Relaxed structures from a DFT study of these cases:
- a 2-atom Ir cluster on bare rutile TiO2(110)
- a single Ir adatom on bare rutile TiO2(110)
- a 3-atom Ir cluster on bare rutile TiO2(110)
- a 4-atom Ir cluster on bare rutile TiO2(110)
- a 5-atom Ir cluster on bare rutile TiO2(110)
- a 6-atom Ir cluster on bare rutile TiO2(110)

They can include metastable forms and reference structures, such as a clean host or a free molecule. Learned potentials proposed many of the starting structures, and made any amorphous part.

A slab (H12Ir2O78Ti36, net moment 2 μB), relaxed in r2SCAN+rVV10 with the first 54 atoms held:
128
Lattice="10.9719 0 0 3.3121 10.4601 0 0 0 28.6" pbc="T T F"
H 0.693 0.504 2
H 3.074 2.247 2
H 5.455 3.991 2
H 7.836 5.734 2
H 10.216 7.477 2
H 12.597 9.221 2
H 6.2 1.511 2.433
O 2.484 1.582 2.391
O 4.865 3.325 2.391
H 8.581 3.255 2.433
H 10.962 4.998 2.433
O 7.245 5.068 2.391
H 2.371 6.741 2.433
O 9.626 6.812 2.391
H 4.751 8.485 2.433
O 12.007 8.555 2.391
H 7.132 10.228 2.433
O 3.415 10.298 2.391
O 6.676 0.872 3.001
O 9.057 2.615 3.001
O 11.438 4.358 3.001
O 2.846 6.102 3.001
O 5.227 7.845 3.001
O 7.608 9.588 3.001
Ti 0 0 4.27
Ti 5.486 0 4.27
O 9.032 0.152 4.27
O 4.321 1.591 4.27
Ti 2.381 1.743 4.27
Ti 7.867 1.743 4.27
O 11.413 1.895 4.27
O 6.701 3.335 4.27
Ti 4.761 3.487 4.27
Ti 10.247 3.487 4.27
O 2.821 3.639 4.27
O 9.082 5.078 4.27
Ti 1.656 5.23 4.27
Ti 7.142 5.23 4.27
O 5.202 5.382 4.27
O 11.463 6.822 4.27
Ti 4.037 6.973 4.27
Ti 9.523 6.973 4.27
O 7.583 7.125 4.27
O 2.871 8.565 4.27
Ti 6.417 8.717 4.27
Ti 11.903 8.717 4.27
O 9.964 8.869 4.27
O 5.252 10.308 4.27
O 6.676 0.872 5.538
O 9.057 2.615 5.538
O 11.438 4.358 5.538
O 2.846 6.102 5.538
O 5.227 7.845 5.538
O 7.608 9.588 5.538
O 2.392 1.723 6.295
O 4.781 3.476 6.298
O 7.161 5.22 6.295
O 9.56 6.971 6.293
O 11.945 8.711 6.316
O 3.319 10.427 6.309
Ti 3.597 2.541 7.431
Ti 8.421 6.072 7.421
Ti 1.163 0.792 7.46
O 4.736 1.023 7.539
O 11.017 2.441 7.548
O 7.116 2.776 7.534
O 2.427 4.17 7.538
Ti 6.013 4.298 7.454
O 9.512 4.524 7.537
O 4.818 5.923 7.532
O 7.196 7.673 7.527
Ti 10.826 7.841 7.5
O 9.569 9.419 7.545
O 8.634 0.71 7.57
Ti 6.72 0.809 7.619
Ti 9.098 2.58 7.646
O 11.89 6.24 7.578
Ti 5.282 7.795 7.611
O 3.306 7.985 7.592
Ti 13.139 9.507 7.631
O 5.681 9.733 7.563
Ti 11.481 4.328 7.681
Ti 2.897 6.04 7.68
Ti 7.628 9.556 7.674
O 0.039 0.017 8.835
O 2.423 1.744 8.833
O 4.777 3.484 8.842
O 7.157 5.225 8.84
O 9.505 6.962 8.823
O 11.906 8.686 8.841
O 6.646 0.893 9.502
O 9.04 2.691 9.504
O 11.459 4.311 9.548
O 2.9 6.001 9.531
O 5.303 7.782 9.513
O 7.64 9.567 9.54
O 9.026 0.191 10.647
Ti 2.43 1.746 10.609
Ti 4.759 3.491 10.622
Ti 7.166 5.246 10.62
Ti 9.549 6.926 10.605
O 2.946 8.552 10.711
Ti 7.792 1.827 10.847
O 11.412 6.777 10.829
Ti 3.421 10.45 10.758
O 11.52 1.879 10.906
Ti 4.168 6.973 10.878
Ti 11.862 8.697 10.868
O 5.309 10.352 10.946
O 4.341 1.639 10.972
O 6.686 3.387 10.989
Ti 10.289 3.456 11.001
O 2.885 3.612 10.999
O 9.054 5.064 10.987
Ti 1.677 5.226 11.009
O 5.246 5.329 10.991
O 7.628 7.061 10.979
Ti 6.492 8.711 11.004
O 9.956 8.772 10.976
Ti 8.828 10.454 11.001
O 6.765 0.84 12.032
O 5.243 7.841 12.042
O 9.161 2.368 12.051
O 11.452 4.348 12.076
O 2.79 6.254 12.114
O 7.64 9.591 12.086
Ir 9.369 0.084 12.59
Ir 13.225 8.232 12.839

A slab (H12Ir2O78Ti36), relaxed in r2SCAN+rVV10 with the first 54 atoms held:
128
Lattice="10.9719 0 0 3.3121 10.4601 0 0 0 28.6" pbc="T T F"
H 0.693 0.504 2
H 3.074 2.247 2
H 5.455 3.991 2
H 7.836 5.734 2
H 10.216 7.477 2
H 12.597 9.221 2
H 6.2 1.511 2.433
O 2.484 1.582 2.391
O 4.865 3.325 2.391
H 8.581 3.255 2.433
H 10.962 4.998 2.433
O 7.245 5.068 2.391
H 2.371 6.741 2.433
O 9.626 6.812 2.391
H 4.751 8.485 2.433
O 12.007 8.555 2.391
H 7.132 10.228 2.433
O 3.415 10.298 2.391
O 6.676 0.872 3.001
O 9.057 2.615 3.001
O 11.438 4.358 3.001
O 2.846 6.102 3.001
O 5.227 7.845 3.001
O 7.608 9.588 3.001
Ti 0 0 4.27
Ti 5.486 0 4.27
O 9.032 0.152 4.27
O 4.321 1.591 4.27
Ti 2.381 1.743 4.27
Ti 7.867 1.743 4.27
O 11.413 1.895 4.27
O 6.701 3.335 4.27
Ti 4.761 3.487 4.27
Ti 10.247 3.487 4.27
O 2.821 3.639 4.27
O 9.082 5.078 4.27
Ti 1.656 5.23 4.27
Ti 7.142 5.23 4.27
O 5.202 5.382 4.27
O 11.463 6.822 4.27
Ti 4.037 6.973 4.27
Ti 9.523 6.973 4.27
O 7.583 7.125 4.27
O 2.871 8.565 4.27
Ti 6.417 8.717 4.27
Ti 11.903 8.717 4.27
O 9.964 8.869 4.27
O 5.252 10.308 4.27
O 6.676 0.872 5.538
O 9.057 2.615 5.538
O 11.438 4.358 5.538
O 2.846 6.102 5.538
O 5.227 7.845 5.538
O 7.608 9.588 5.538
O 0.038 0 6.293
O 2.422 1.745 6.317
O 4.761 3.461 6.317
O 7.146 5.206 6.293
O 9.543 6.964 6.295
O 11.923 8.704 6.295
Ti 8.328 6.056 7.421
Ti 13.157 9.587 7.421
O 8.654 0.698 7.527
Ti 1.277 0.911 7.486
Ti 5.916 4.284 7.486
O 9.491 4.514 7.539
O 4.804 5.933 7.55
O 11.879 6.266 7.54
O 7.187 7.667 7.528
Ti 10.741 7.824 7.452
O 3.295 8.004 7.539
O 9.576 9.405 7.527
O 4.752 1.015 7.592
O 11.017 2.446 7.554
Ti 3.599 2.594 7.641
Ti 9.075 2.594 7.646
O 7.129 2.763 7.567
O 2.421 4.195 7.579
Ti 2.876 6.086 7.637
Ti 7.623 9.567 7.636
O 5.681 9.737 7.563
Ti 6.705 0.839 7.664
Ti 11.454 4.351 7.663
Ti 5.253 7.829 7.669
O 7.167 5.262 8.821
O 9.538 6.97 8.839
O 11.916 8.709 8.839
O 3.316 10.416 8.821
O 2.374 1.725 8.855
O 4.8 3.491 8.855
O 6.758 0.793 9.517
O 9.076 2.6 9.53
O 11.396 4.405 9.516
O 2.844 6.141 9.516
O 5.246 7.829 9.539
O 7.65 9.518 9.518
Ti 7.192 5.236 10.599
Ti 9.531 6.96 10.617
Ti 11.93 8.709 10.617
Ti 14.269 10.433 10.599
O 4.331 1.522 10.71
O 2.848 3.684 10.716
Ti 2.324 1.653 10.838
O 11.357 1.802 10.841
O 6.793 3.404 10.835
Ti 4.856 3.554 10.838
Ti 12.627 5.328 10.907
Ti 8.835 10.338 10.907
O 9.043 0.088 10.989
Ti 7.903 1.738 10.967
Ti 10.247 3.468 10.966
O 9.108 5.118 10.98
O 5.317 5.386 10.999
O 11.438 6.856 10.993
Ti 4.062 6.984 11.004
O 7.657 7.092 10.978
O 2.833 8.573 10.97
Ti 6.428 8.682 11.004
O 10.025 8.81 11.003
O 5.174 10.279 10.992
O 6.58 0.985 12.078
O 9.074 2.604 12.06
O 11.567 4.224 12.078
O 2.866 6.082 12.054
O 5.244 7.835 12.09
O 7.621 9.586 12.055
Ir 4.683 1.963 12.573
Ir 2.49 3.242 12.578

A slab (H12Ir2O78Ti36, net moment 2 μB), relaxed in r2SCAN+rVV10 with the first 54 atoms held:
128
Lattice="10.9719 0 0 3.3121 10.4601 0 0 0 28.6" pbc="T T F"
H 0.693 0.504 2
H 3.074 2.247 2
H 5.455 3.991 2
H 7.836 5.734 2
H 10.216 7.477 2
H 12.597 9.221 2
H 6.2 1.511 2.433
O 2.484 1.582 2.391
O 4.865 3.325 2.391
H 8.581 3.255 2.433
H 10.962 4.998 2.433
O 7.245 5.068 2.391
H 2.371 6.741 2.433
O 9.626 6.812 2.391
H 4.751 8.485 2.433
O 12.007 8.555 2.391
H 7.132 10.228 2.433
O 3.415 10.298 2.391
O 6.676 0.872 3.001
O 9.057 2.615 3.001
O 11.438 4.358 3.001
O 2.846 6.102 3.001
O 5.227 7.845 3.001
O 7.608 9.588 3.001
Ti 0 0 4.27
Ti 5.486 0 4.27
O 9.032 0.152 4.27
O 4.321 1.591 4.27
Ti 2.381 1.743 4.27
Ti 7.867 1.743 4.27
O 11.413 1.895 4.27
O 6.701 3.335 4.27
Ti 4.761 3.487 4.27
Ti 10.247 3.487 4.27
O 2.821 3.639 4.27
O 9.082 5.078 4.27
Ti 1.656 5.23 4.27
Ti 7.142 5.23 4.27
O 5.202 5.382 4.27
O 11.463 6.822 4.27
Ti 4.037 6.973 4.27
Ti 9.523 6.973 4.27
O 7.583 7.125 4.27
O 2.871 8.565 4.27
Ti 6.417 8.717 4.27
Ti 11.903 8.717 4.27
O 9.964 8.869 4.27
O 5.252 10.308 4.27
O 6.676 0.872 5.538
O 9.057 2.615 5.538
O 11.438 4.358 5.538
O 2.846 6.102 5.538
O 5.227 7.845 5.538
O 7.608 9.588 5.538
O 2.406 1.734 6.303
O 4.786 3.477 6.303
O 7.161 5.213 6.303
O 9.539 6.957 6.303
O 11.926 8.706 6.304
O 3.33 10.447 6.304
Ti 1.249 0.836 7.445
Ti 10.745 7.79 7.445
Ti 3.645 2.598 7.469
Ti 6 4.31 7.526
O 4.809 5.929 7.548
Ti 8.344 6.037 7.47
Ti 13.14 9.541 7.461
O 8.644 0.691 7.557
O 4.741 1.025 7.566
O 11.022 2.435 7.553
O 7.126 2.765 7.559
O 2.431 4.18 7.556
O 9.505 4.514 7.567
O 11.885 6.26 7.565
O 7.195 7.668 7.556
O 3.291 8.003 7.568
O 9.577 9.411 7.554
O 5.67 9.743 7.565
Ti 6.711 0.834 7.68
Ti 9.092 2.576 7.681
Ti 11.469 4.321 7.683
Ti 2.884 6.06 7.681
Ti 5.265 7.801 7.681
Ti 7.643 9.555 7.683
O 2.382 1.726 8.836
O 4.781 3.484 8.833
O 7.153 5.219 8.833
O 9.551 6.977 8.836
O 11.921 8.711 8.844
O 3.324 10.451 8.844
O 6.696 0.865 9.536
O 9.066 2.602 9.536
O 11.459 4.341 9.532
O 2.88 6.076 9.536
O 5.251 7.811 9.536
O 7.628 9.569 9.532
Ti 2.358 1.702 10.619
Ti 9.581 6.991 10.619
Ti 11.929 8.711 10.629
Ti 3.322 10.441 10.629
Ti 4.676 3.4 10.694
Ti 7.263 5.293 10.696
O 4.258 1.567 10.941
O 9.135 5.138 10.941
O 9.08 0.098 10.985
Ti 7.898 1.708 11.011
O 11.435 1.827 10.974
O 6.686 3.366 10.96
Ti 10.27 3.468 11.013
O 2.806 3.55 10.953
Ti 1.666 5.22 11.013
O 5.254 5.322 10.966
O 11.477 6.861 10.962
Ti 4.039 6.979 11.011
O 7.683 7.122 10.953
O 2.861 8.589 10.973
Ti 6.433 8.709 11.013
O 10.032 8.834 10.973
O 5.22 10.314 10.963
Ti 8.817 10.439 11.013
O 6.677 0.88 12.079
O 9.059 2.625 12.078
O 11.454 4.346 12.081
O 2.879 6.067 12.079
O 5.261 7.811 12.079
O 7.625 9.576 12.081
Ir 5.973 4.341 12.658
Ir 5.976 4.339 14.912

A slab (H12Ir2O78Ti36, net moment 2.5 μB), relaxed in r2SCAN+rVV10 with the first 54 atoms held:
128
Lattice="10.9719 0 0 3.3121 10.4601 0 0 0 28.6" pbc="T T F"
H 0.693 0.504 2
H 3.074 2.247 2
H 5.455 3.991 2
H 7.836 5.734 2
H 10.216 7.477 2
H 12.597 9.221 2
H 6.2 1.511 2.433
O 2.484 1.582 2.391
O 4.865 3.325 2.391
H 8.581 3.255 2.433
H 10.962 4.998 2.433
O 7.245 5.068 2.391
H 2.371 6.741 2.433
O 9.626 6.812 2.391
H 4.751 8.485 2.433
O 12.007 8.555 2.391
H 7.132 10.228 2.433
O 3.415 10.298 2.391
O 6.676 0.872 3.001
O 9.057 2.615 3.001
O 11.438 4.358 3.001
O 2.846 6.102 3.001
O 5.227 7.845 3.001
O 7.608 9.588 3.001
Ti 0 0 4.27
Ti 5.486 0 4.27
O 9.032 0.152 4.27
O 4.321 1.591 4.27
Ti 2.381 1.743 4.27
Ti 7.867 1.743 4.27
O 11.413 1.895 4.27
O 6.701 3.335 4.27
Ti 4.761 3.487 4.27
Ti 10.247 3.487 4.27
O 2.821 3.639 4.27
O 9.082 5.078 4.27
Ti 1.656 5.23 4.27
Ti 7.142 5.23 4.27
O 5.202 5.382 4.27
O 11.463 6.822 4.27
Ti 4.037 6.973 4.27
Ti 9.523 6.973 4.27
O 7.583 7.125 4.27
O 2.871 8.565 4.27
Ti 6.417 8.717 4.27
Ti 11.903 8.717 4.27
O 9.964 8.869 4.27
O 5.252 10.308 4.27
O 6.676 0.872 5.538
O 9.057 2.615 5.538
O 11.438 4.358 5.538
O 2.846 6.102 5.538
O 5.227 7.845 5.538
O 7.608 9.588 5.538
O 2.395 1.736 6.308
O 4.778 3.482 6.308
O 7.161 5.219 6.309
O 9.544 6.957 6.308
O 11.927 8.702 6.308
O 3.331 10.449 6.309
O 8.639 0.69 7.547
Ti 1.201 0.872 7.468
Ti 3.588 2.608 7.467
Ti 5.964 4.359 7.468
Ti 8.358 6.083 7.469
O 7.198 7.67 7.547
Ti 10.734 7.833 7.468
O 9.575 9.409 7.54
Ti 13.12 9.57 7.469
Ti 6.7 0.868 7.569
O 4.737 1.033 7.551
O 11.016 2.434 7.568
O 7.114 2.772 7.557
O 2.431 4.182 7.562
O 9.494 4.513 7.579
O 4.818 5.93 7.568
O 11.881 6.26 7.574
O 3.296 8.008 7.579
Ti 7.613 9.572 7.57
O 5.674 9.752 7.557
Ti 9.067 2.602 7.688
Ti 11.454 4.348 7.675
Ti 2.86 6.09 7.675
Ti 5.245 7.839 7.688
O 2.389 1.742 8.851
O 4.773 3.488 8.851
O 7.156 5.223 8.859
O 9.539 6.962 8.851
O 11.923 8.707 8.851
O 3.327 10.454 8.859
O 6.702 0.867 9.511
O 11.449 4.341 9.55
O 7.614 9.57 9.511
O 9.039 2.58 9.564
O 2.869 6.093 9.55
O 5.276 7.859 9.564
Ti 2.39 1.739 10.639
Ti 4.775 3.485 10.639
Ti 7.159 5.221 10.647
Ti 9.54 6.963 10.639
Ti 11.92 8.705 10.64
Ti 3.327 10.45 10.647
Ti 8.809 10.457 10.686
O 4.316 1.61 10.9
O 9.999 8.832 10.902
O 9.069 0.097 10.987
Ti 7.901 1.748 11.024
O 11.45 1.845 10.972
O 6.678 3.358 10.985
Ti 10.272 3.487 11.015
O 2.872 3.582 11.003
O 9.065 5.102 10.969
Ti 1.673 5.22 11.014
O 5.25 5.339 10.972
O 11.444 6.858 10.993
Ti 4.041 6.958 11.015
O 7.636 7.082 10.986
O 2.865 8.596 10.969
Ti 6.414 8.694 11.024
O 5.248 10.346 10.985
O 6.628 0.814 12.103
O 9.059 2.596 12.095
O 11.45 4.347 12.087
O 2.864 6.095 12.087
O 5.255 7.845 12.095
O 7.688 9.625 12.103
Ir 8.836 10.418 13.546
Ir 8.86 10.367 15.742

A slab (H12Ir2O78Ti36), relaxed in PBEsol with the first 54 atoms held:
128
Lattice="10.9719 0 0 3.3121 10.4601 0 0 0 28.6" pbc="T T F"
H 0.693 0.504 2
H 3.074 2.247 2
H 5.455 3.991 2
H 7.836 5.734 2
H 10.216 7.477 2
H 12.597 9.221 2
H 6.2 1.511 2.433
O 2.484 1.582 2.391
O 4.865 3.325 2.391
H 8.581 3.255 2.433
H 10.962 4.998 2.433
O 7.245 5.068 2.391
H 2.371 6.741 2.433
O 9.626 6.812 2.391
H 4.751 8.485 2.433
O 12.007 8.555 2.391
H 7.132 10.228 2.433
O 3.415 10.298 2.391
O 6.676 0.872 3.001
O 9.057 2.615 3.001
O 11.438 4.358 3.001
O 2.846 6.102 3.001
O 5.227 7.845 3.001
O 7.608 9.588 3.001
Ti 0 0 4.27
Ti 5.486 0 4.27
O 9.032 0.152 4.27
O 4.321 1.591 4.27
Ti 2.381 1.743 4.27
Ti 7.867 1.743 4.27
O 11.413 1.895 4.27
O 6.701 3.335 4.27
Ti 4.761 3.487 4.27
Ti 10.247 3.487 4.27
O 2.821 3.639 4.27
O 9.082 5.078 4.27
Ti 1.656 5.23 4.27
Ti 7.142 5.23 4.27
O 5.202 5.382 4.27
O 11.463 6.822 4.27
Ti 4.037 6.973 4.27
Ti 9.523 6.973 4.27
O 7.583 7.125 4.27
O 2.871 8.565 4.27
Ti 6.417 8.717 4.27
Ti 11.903 8.717 4.27
O 9.964 8.869 4.27
O 5.252 10.308 4.27
O 6.676 0.872 5.538
O 9.057 2.615 5.538
O 11.438 4.358 5.538
O 2.846 6.102 5.538
O 5.227 7.845 5.538
O 7.608 9.588 5.538
O 0.039 -0.001 6.296
O 2.427 1.748 6.32
O 4.762 3.455 6.321
O 7.147 5.206 6.297
O 9.544 6.964 6.3
O 11.924 8.704 6.3
Ti 8.343 6.038 7.423
Ti 13.172 9.57 7.423
O 8.656 0.7 7.527
Ti 1.294 0.893 7.485
Ti 5.929 4.269 7.483
O 9.491 4.51 7.538
O 4.805 5.935 7.546
O 11.882 6.264 7.538
O 7.188 7.668 7.528
Ti 10.757 7.805 7.456
O 3.297 8.003 7.539
O 9.575 9.405 7.527
O 4.756 1.015 7.599
O 11.016 2.447 7.558
Ti 3.615 2.574 7.644
Ti 9.085 2.579 7.648
O 7.131 2.76 7.571
O 2.42 4.194 7.583
Ti 2.887 6.071 7.635
Ti 7.638 9.549 7.634
O 5.682 9.734 7.56
Ti 6.718 0.825 7.667
Ti 11.462 4.336 7.669
Ti 5.262 7.819 7.668
O 7.172 5.26 8.824
O 9.541 6.968 8.843
O 11.916 8.709 8.843
O 3.311 10.421 8.825
O 2.375 1.712 8.854
O 4.801 3.504 8.853
O 6.773 0.783 9.52
O 9.079 2.597 9.538
O 11.388 4.408 9.518
O 2.846 6.141 9.514
O 5.249 7.826 9.538
O 7.653 9.511 9.515
Ti 7.198 5.23 10.601
Ti 9.535 6.958 10.622
Ti 11.93 8.71 10.622
Ti 14.266 10.441 10.602
O 4.345 1.528 10.657
O 2.839 3.674 10.671
Ti 2.345 1.63 10.836
O 6.784 3.404 10.849
Ti 4.842 3.576 10.829
O 11.371 1.801 10.858
Ti 12.631 5.33 10.903
Ti 8.835 10.334 10.902
O 9.04 0.088 11.006
Ti 7.901 1.74 10.969
Ti 10.251 3.465 10.968
O 9.114 5.116 10.996
O 5.324 5.395 10.998
O 11.44 6.855 11.008
Ti 4.061 6.994 10.997
O 7.661 7.088 10.987
O 2.832 8.575 10.977
Ti 6.433 8.673 10.998
O 10.026 8.809 11.018
O 5.17 10.269 10.99
O 2.873 6.081 12.049
O 7.617 9.587 12.05
O 6.552 1.012 12.082
O 9.075 2.604 12.06
O 11.592 4.2 12.084
O 5.245 7.834 12.086
Ir 4.648 1.922 12.524
Ir 2.517 3.286 12.536

A slab (H12Ir2O78Ti36), relaxed in rev-vdW-DF2 with the first 54 atoms held:
128
Lattice="10.9719 0 0 3.3121 10.4601 0 0 0 28.6" pbc="T T F"
H 0.693 0.504 2
H 3.074 2.247 2
H 5.455 3.991 2
H 7.836 5.734 2
H 10.216 7.477 2
H 12.597 9.221 2
H 6.2 1.511 2.433
O 2.484 1.582 2.391
O 4.865 3.325 2.391
H 8.581 3.255 2.433
H 10.962 4.998 2.433
O 7.245 5.068 2.391
H 2.371 6.741 2.433
O 9.626 6.812 2.391
H 4.751 8.485 2.433
O 12.007 8.555 2.391
H 7.132 10.228 2.433
O 3.415 10.298 2.391
O 6.676 0.872 3.001
O 9.057 2.615 3.001
O 11.438 4.358 3.001
O 2.846 6.102 3.001
O 5.227 7.845 3.001
O 7.608 9.588 3.001
Ti 0 0 4.27
Ti 5.486 0 4.27
O 9.032 0.152 4.27
O 4.321 1.591 4.27
Ti 2.381 1.743 4.27
Ti 7.867 1.743 4.27
O 11.413 1.895 4.27
O 6.701 3.335 4.27
Ti 4.761 3.487 4.27
Ti 10.247 3.487 4.27
O 2.821 3.639 4.27
O 9.082 5.078 4.27
Ti 1.656 5.23 4.27
Ti 7.142 5.23 4.27
O 5.202 5.382 4.27
O 11.463 6.822 4.27
Ti 4.037 6.973 4.27
Ti 9.523 6.973 4.27
O 7.583 7.125 4.27
O 2.871 8.565 4.27
Ti 6.417 8.717 4.27
Ti 11.903 8.717 4.27
O 9.964 8.869 4.27
O 5.252 10.308 4.27
O 6.676 0.872 5.538
O 9.057 2.615 5.538
O 11.438 4.358 5.538
O 2.846 6.102 5.538
O 5.227 7.845 5.538
O 7.608 9.588 5.538
O 0.04 0.001 6.31
O 2.423 1.747 6.336
O 4.759 3.461 6.337
O 7.145 5.205 6.311
O 9.544 6.963 6.312
O 11.924 8.703 6.312
Ti 8.315 6.075 7.442
Ti 13.146 9.607 7.441
O 8.654 0.698 7.55
Ti 1.27 0.925 7.509
Ti 5.902 4.301 7.507
Ti 10.729 7.842 7.476
O 9.575 9.405 7.549
O 4.752 1.017 7.614
O 11.016 2.447 7.579
O 7.128 2.764 7.593
O 2.421 4.194 7.601
O 9.491 4.513 7.564
O 4.805 5.934 7.572
O 11.881 6.266 7.563
O 7.189 7.668 7.551
O 3.296 8.004 7.565
O 5.68 9.737 7.587
Ti 6.697 0.854 7.695
Ti 3.587 2.611 7.669
Ti 9.069 2.609 7.678
Ti 11.444 4.363 7.695
Ti 2.863 6.099 7.665
Ti 5.241 7.839 7.703
Ti 7.615 9.579 7.664
O 2.376 1.723 8.896
O 4.796 3.496 8.896
O 7.17 5.262 8.859
O 9.54 6.97 8.876
O 11.915 8.709 8.877
O 3.315 10.417 8.859
O 6.757 0.793 9.556
O 9.076 2.601 9.572
O 11.395 4.407 9.557
O 2.843 6.138 9.556
O 5.245 7.831 9.579
O 7.649 9.523 9.556
Ti 7.193 5.236 10.642
Ti 14.269 10.433 10.642
Ti 9.532 6.962 10.662
Ti 11.929 8.708 10.662
O 4.339 1.529 10.758
O 2.841 3.678 10.769
Ti 2.324 1.649 10.887
O 11.362 1.807 10.896
O 6.789 3.399 10.889
Ti 4.857 3.558 10.884
O 9.042 0.09 11.047
Ti 7.905 1.733 11.023
Ti 10.246 3.473 11.022
O 9.109 5.117 11.039
Ti 12.627 5.33 10.96
O 7.655 7.093 11.031
O 2.835 8.573 11.023
O 5.175 10.275 11.043
Ti 8.836 10.338 10.958
O 5.316 5.391 11.051
O 11.437 6.856 11.054
Ti 4.062 6.987 11.058
Ti 6.43 8.68 11.058
O 10.025 8.811 11.062
O 6.579 0.987 12.143
O 9.074 2.605 12.126
O 11.566 4.223 12.146
O 2.865 6.088 12.119
O 7.622 9.582 12.118
O 5.244 7.835 12.156
Ir 4.663 1.944 12.639
Ir 2.504 3.262 12.646

A slab (H12Ir2O78Ti36, net moment 2 μB), relaxed in PBEsol with the first 54 atoms held:
128
Lattice="10.9719 0 0 3.3121 10.4601 0 0 0 28.6" pbc="T T F"
H 0.693 0.504 2
H 3.074 2.247 2
H 5.455 3.991 2
H 7.836 5.734 2
H 10.216 7.477 2
H 12.597 9.221 2
H 6.2 1.511 2.433
O 2.484 1.582 2.391
O 4.865 3.325 2.391
H 8.581 3.255 2.433
H 10.962 4.998 2.433
O 7.245 5.068 2.391
H 2.371 6.741 2.433
O 9.626 6.812 2.391
H 4.751 8.485 2.433
O 12.007 8.555 2.391
H 7.132 10.228 2.433
O 3.415 10.298 2.391
O 6.676 0.872 3.001
O 9.057 2.615 3.001
O 11.438 4.358 3.001
O 2.846 6.102 3.001
O 5.227 7.845 3.001
O 7.608 9.588 3.001
Ti 0 0 4.27
Ti 5.486 0 4.27
O 9.032 0.152 4.27
O 4.321 1.591 4.27
Ti 2.381 1.743 4.27
Ti 7.867 1.743 4.27
O 11.413 1.895 4.27
O 6.701 3.335 4.27
Ti 4.761 3.487 4.27
Ti 10.247 3.487 4.27
O 2.821 3.639 4.27
O 9.082 5.078 4.27
Ti 1.656 5.23 4.27
Ti 7.142 5.23 4.27
O 5.202 5.382 4.27
O 11.463 6.822 4.27
Ti 4.037 6.973 4.27
Ti 9.523 6.973 4.27
O 7.583 7.125 4.27
O 2.871 8.565 4.27
Ti 6.417 8.717 4.27
Ti 11.903 8.717 4.27
O 9.964 8.869 4.27
O 5.252 10.308 4.27
O 6.676 0.872 5.538
O 9.057 2.615 5.538
O 11.438 4.358 5.538
O 2.846 6.102 5.538
O 5.227 7.845 5.538
O 7.608 9.588 5.538
O 2.409 1.734 6.307
O 4.788 3.475 6.306
O 7.162 5.213 6.307
O 9.54 6.956 6.307
O 11.927 8.706 6.308
O 3.332 10.446 6.308
Ti 1.266 0.817 7.446
Ti 10.761 7.77 7.447
Ti 3.662 2.58 7.472
Ti 6.016 4.29 7.528
O 4.81 5.93 7.545
Ti 8.358 6.017 7.472
Ti 13.157 9.522 7.464
O 8.644 0.693 7.557
O 4.744 1.024 7.567
O 11.022 2.436 7.554
O 7.128 2.764 7.557
O 2.431 4.181 7.556
O 9.507 4.512 7.567
O 11.889 6.258 7.562
O 7.194 7.669 7.556
O 3.294 8 7.567
O 9.576 9.413 7.554
O 5.673 9.741 7.562
Ti 6.724 0.818 7.681
Ti 9.104 2.561 7.682
Ti 11.481 4.306 7.683
Ti 2.897 6.044 7.682
Ti 5.278 7.787 7.682
Ti 7.655 9.54 7.683
O 2.381 1.726 8.838
O 4.786 3.483 8.839
O 7.152 5.216 8.839
O 9.553 6.978 8.838
O 11.923 8.712 8.846
O 3.325 10.45 8.846
O 6.7 0.866 9.536
O 9.067 2.599 9.535
O 11.463 4.338 9.531
O 2.885 6.074 9.536
O 5.253 7.808 9.536
O 7.631 9.568 9.531
Ti 2.358 1.701 10.62
Ti 9.583 6.991 10.62
Ti 11.93 8.711 10.63
Ti 3.323 10.442 10.63
Ti 4.673 3.396 10.696
Ti 7.269 5.297 10.697
O 9.082 0.097 10.99
O 4.259 1.567 10.95
Ti 7.904 1.706 11.011
O 11.437 1.826 10.977
O 6.686 3.369 10.992
O 2.807 3.549 10.962
Ti 10.274 3.468 11.01
O 9.137 5.139 10.951
Ti 1.668 5.222 11.01
O 5.258 5.318 10.998
O 11.479 6.862 10.968
Ti 4.038 6.984 11.011
O 7.686 7.121 10.962
O 2.862 8.59 10.98
Ti 6.434 8.712 11.01
O 10.035 8.834 10.978
O 5.221 10.314 10.968
Ti 8.821 10.439 11.01
O 6.68 0.875 12.075
O 9.065 2.621 12.074
O 11.456 4.346 12.076
O 2.876 6.071 12.075
O 5.26 7.817 12.075
O 7.626 9.577 12.076
Ir 5.975 4.34 12.679
Ir 5.978 4.339 14.906
